Relaxed surfaces of Bi14Mo5O36 (C2)

Miller indices refer to the conventional cell with roughly a = 34.9 Å, b = 5.7 Å, c = 8.8 Å, beta = 99.9°. A slab's termination, or an adsorbate's site, needn't be the most stable one. Unless it was free, the lattice is the bulk crystal's, which may come from another functional.

A (100) slab with OH added as an adsorbate (Bi14HMo5O37, net moment 1 μB), relaxed in r2SCAN with the first 47 atoms held:
57
Lattice="5.6651 0 0 0 8.6635 0 0 0 32.7459" pbc="T T F"
O 1.103 1.068 6.147
Bi 2.532 8.591 7.076
O 2.158 3.916 7.247
Bi 0.638 2.567 7.608
O 1.321 7.281 8.334
O 2.103 1.318 8.56
O 4.564 8.633 8.768
Bi 2.754 4.877 9.044
Mo 0.082 7.679 9.634
O 1.366 3.45 9.945
O 4.075 3.453 10.009
O 4.996 6.116 9.977
Bi 2.732 1.797 10.736
O 0.737 0.098 10.885
O 1.781 6.227 11.056
Bi 5.547 4.127 11.574
O 3.904 7.972 11.685
Mo 2.799 6.815 12.399
O 1.407 2.416 12.502
O 4.308 2.533 12.617
O 3.701 5.357 12.914
Bi 5.657 0.856 13.361
O 1.928 7.801 13.609
O 0.936 5.259 13.802
Bi 2.823 3.149 14.25
O 4.627 7.275 14.67
O 1.212 1.493 15.123
O 4.036 1.493 15.123
Mo 5.571 5.825 15.123
O 4.627 4.374 15.576
Bi 2.823 8.5 15.996
O 0.936 6.39 16.444
O 1.928 3.848 16.637
Bi 5.657 2.13 16.885
O 3.701 6.292 17.332
O 4.308 0.452 17.629
O 1.407 0.57 17.744
Mo 2.799 4.834 17.847
O 3.904 3.677 18.561
Bi 5.547 7.522 18.672
O 1.781 5.423 19.19
O 0.737 2.887 19.361
Bi 2.732 1.189 19.51
O 4.075 8.196 20.237
O 4.996 5.534 20.268
O 1.366 8.199 20.301
Mo 0.082 3.97 20.612
Bi 2.703 6.736 21.154
O 4.571 2.967 21.494
O 1.998 1.715 21.633
O 1.345 4.373 21.814
Bi 0.557 0.524 22.675
O 2.009 7.699 22.999
Bi 2.816 2.832 23.204
H 3.413 0.21 23.502
O 4.05 0.956 23.609
O 1.202 1.829 24.134

A (100) slab with OH added as an adsorbate (Bi14HMo5O37, net moment 1 μB), relaxed in r2SCAN with the first 47 atoms held:
57
Lattice="5.6651 0 0 0 8.6635 0 0 0 32.7459" pbc="T T F"
O 1.103 1.068 6.147
Bi 2.532 8.591 7.076
O 2.158 3.916 7.247
Bi 0.638 2.567 7.608
O 1.321 7.281 8.334
O 2.103 1.318 8.56
O 4.564 8.633 8.768
Bi 2.754 4.877 9.044
Mo 0.082 7.679 9.634
O 1.366 3.45 9.945
O 4.075 3.453 10.009
O 4.996 6.116 9.977
Bi 2.732 1.797 10.736
O 0.737 0.098 10.885
O 1.781 6.227 11.056
Bi 5.547 4.127 11.574
O 3.904 7.972 11.685
Mo 2.799 6.815 12.399
O 1.407 2.416 12.502
O 4.308 2.533 12.617
O 3.701 5.357 12.914
Bi 5.657 0.856 13.361
O 1.928 7.801 13.609
O 0.936 5.259 13.802
Bi 2.823 3.149 14.25
O 4.627 7.275 14.67
O 1.212 1.493 15.123
O 4.036 1.493 15.123
Mo 5.571 5.825 15.123
O 4.627 4.374 15.576
Bi 2.823 8.5 15.996
O 0.936 6.39 16.444
O 1.928 3.848 16.637
Bi 5.657 2.13 16.885
O 3.701 6.292 17.332
O 4.308 0.452 17.629
O 1.407 0.57 17.744
Mo 2.799 4.834 17.847
O 3.904 3.677 18.561
Bi 5.547 7.522 18.672
O 1.781 5.423 19.19
O 0.737 2.887 19.361
Bi 2.732 1.189 19.51
O 4.075 8.196 20.237
O 4.996 5.534 20.268
O 1.366 8.199 20.301
Mo 0.082 3.97 20.612
Bi 2.92 6.714 21.36
O 4.551 3.055 21.476
O 2.272 1.463 21.775
O 1.375 4.259 21.896
Bi 0.45 0.232 22.326
O 4.452 7.381 22.956
O 1.776 7.536 23.01
Bi 2.297 2.865 23.241
H 3.798 7.757 23.57
O 0.6 1.801 23.843

A (100) slab (Bi14Mo5O36), relaxed in r2SCAN with the first 47 atoms held:
55
Lattice="5.6651 0 0 0 8.6635 0 0 0 32.7459" pbc="T T F"
O 1.103 1.068 6.147
Bi 2.532 8.591 7.076
O 2.158 3.916 7.247
Bi 0.638 2.567 7.608
O 1.321 7.281 8.334
O 2.103 1.318 8.56
O 4.564 8.633 8.768
Bi 2.754 4.877 9.044
Mo 0.082 7.679 9.634
O 1.366 3.45 9.945
O 4.075 3.453 10.009
O 4.996 6.116 9.977
Bi 2.732 1.797 10.736
O 0.737 0.098 10.885
O 1.781 6.227 11.056
Bi 5.547 4.127 11.574
O 3.904 7.972 11.685
Mo 2.799 6.815 12.399
O 1.407 2.416 12.502
O 4.308 2.533 12.617
O 3.701 5.357 12.914
Bi 5.657 0.856 13.361
O 1.928 7.801 13.609
O 0.936 5.259 13.802
Bi 2.823 3.149 14.25
O 4.627 7.275 14.67
O 1.212 1.493 15.123
O 4.036 1.493 15.123
Mo 5.571 5.825 15.123
O 4.627 4.374 15.576
Bi 2.823 8.5 15.996
O 0.936 6.39 16.444
O 1.928 3.848 16.637
Bi 5.657 2.13 16.885
O 3.701 6.292 17.332
O 4.308 0.452 17.629
O 1.407 0.57 17.744
Mo 2.799 4.834 17.847
O 3.904 3.677 18.561
Bi 5.547 7.522 18.672
O 1.781 5.423 19.19
O 0.737 2.887 19.361
Bi 2.732 1.189 19.51
O 4.075 8.196 20.237
O 4.996 5.534 20.268
O 1.366 8.199 20.301
Mo 0.082 3.97 20.612
Bi 2.751 6.772 21.203
O 4.562 3.014 21.474
O 2.097 1.665 21.685
O 1.321 4.367 21.913
Bi 0.63 0.42 22.638
O 2.148 7.733 22.998
Bi 2.527 3.054 23.171
O 1.102 1.913 24.103

A (100) slab (Bi14Mo5O36), relaxed in HSE06+D4 with the first 47 atoms held:
55
Lattice="5.6651 0 0 0 8.6635 0 0 0 32.7459" pbc="T T F"
O 1.103 1.068 6.147
Bi 2.532 8.591 7.076
O 2.158 3.916 7.247
Bi 0.638 2.567 7.608
O 1.321 7.281 8.334
O 2.103 1.318 8.56
O 4.564 8.633 8.768
Bi 2.754 4.877 9.044
Mo 0.082 7.679 9.634
O 1.366 3.45 9.945
O 4.075 3.453 10.009
O 4.996 6.116 9.977
Bi 2.732 1.797 10.736
O 0.737 0.098 10.885
O 1.781 6.227 11.056
Bi 5.547 4.127 11.574
O 3.904 7.972 11.685
Mo 2.799 6.815 12.399
O 1.407 2.416 12.502
O 4.308 2.533 12.617
O 3.701 5.357 12.914
Bi 5.657 0.856 13.361
O 1.928 7.801 13.609
O 0.936 5.259 13.802
Bi 2.823 3.149 14.25
O 4.627 7.275 14.67
O 1.212 1.493 15.123
O 4.036 1.493 15.123
Mo 5.571 5.825 15.123
O 4.627 4.374 15.576
Bi 2.823 8.5 15.996
O 0.936 6.39 16.444
O 1.928 3.848 16.637
Bi 5.657 2.13 16.885
O 3.701 6.292 17.332
O 4.308 0.452 17.629
O 1.407 0.57 17.744
Mo 2.799 4.834 17.847
O 3.904 3.677 18.561
Bi 5.547 7.522 18.672
O 1.781 5.423 19.19
O 0.737 2.887 19.361
Bi 2.732 1.189 19.51
O 4.075 8.196 20.237
O 4.996 5.534 20.268
O 1.366 8.199 20.301
Mo 0.082 3.97 20.612
Bi 2.751 6.83 21.241
O 4.586 3.016 21.466
O 2.101 1.677 21.669
O 1.315 4.366 21.898
Bi 0.617 0.461 22.604
O 2.135 7.799 22.999
Bi 2.514 3.068 23.139
O 1.068 1.96 24.044

A (100) slab with OH added as an adsorbate (Bi14HMo5O37, net moment 1 μB), relaxed in HSE06+D4 with the first 47 atoms held:
57
Lattice="5.6651 0 0 0 8.6635 0 0 0 32.7459" pbc="T T F"
O 1.103 1.068 6.147
Bi 2.532 8.591 7.076
O 2.158 3.916 7.247
Bi 0.638 2.567 7.608
O 1.321 7.281 8.334
O 2.103 1.318 8.56
O 4.564 8.633 8.768
Bi 2.754 4.877 9.044
Mo 0.082 7.679 9.634
O 1.366 3.45 9.945
O 4.075 3.453 10.009
O 4.996 6.116 9.977
Bi 2.732 1.797 10.736
O 0.737 0.098 10.885
O 1.781 6.227 11.056
Bi 5.547 4.127 11.574
O 3.904 7.972 11.685
Mo 2.799 6.815 12.399
O 1.407 2.416 12.502
O 4.308 2.533 12.617
O 3.701 5.357 12.914
Bi 5.657 0.856 13.361
O 1.928 7.801 13.609
O 0.936 5.259 13.802
Bi 2.823 3.149 14.25
O 4.627 7.275 14.67
O 1.212 1.493 15.123
O 4.036 1.493 15.123
Mo 5.571 5.825 15.123
O 4.627 4.374 15.576
Bi 2.823 8.5 15.996
O 0.936 6.39 16.444
O 1.928 3.848 16.637
Bi 5.657 2.13 16.885
O 3.701 6.292 17.332
O 4.308 0.452 17.629
O 1.407 0.57 17.744
Mo 2.799 4.834 17.847
O 3.904 3.677 18.561
Bi 5.547 7.522 18.672
O 1.781 5.423 19.19
O 0.737 2.887 19.361
Bi 2.732 1.189 19.51
O 4.075 8.196 20.237
O 4.996 5.534 20.268
O 1.366 8.199 20.301
Mo 0.082 3.97 20.612
Bi 2.71 6.765 21.138
O 4.569 2.983 21.467
O 1.997 1.708 21.616
O 1.326 4.348 21.815
Bi 0.581 0.532 22.674
O 2.027 7.722 22.985
Bi 2.815 2.845 23.154
H 3.472 0.213 23.436
O 4.093 0.969 23.522
O 1.226 1.839 24.101
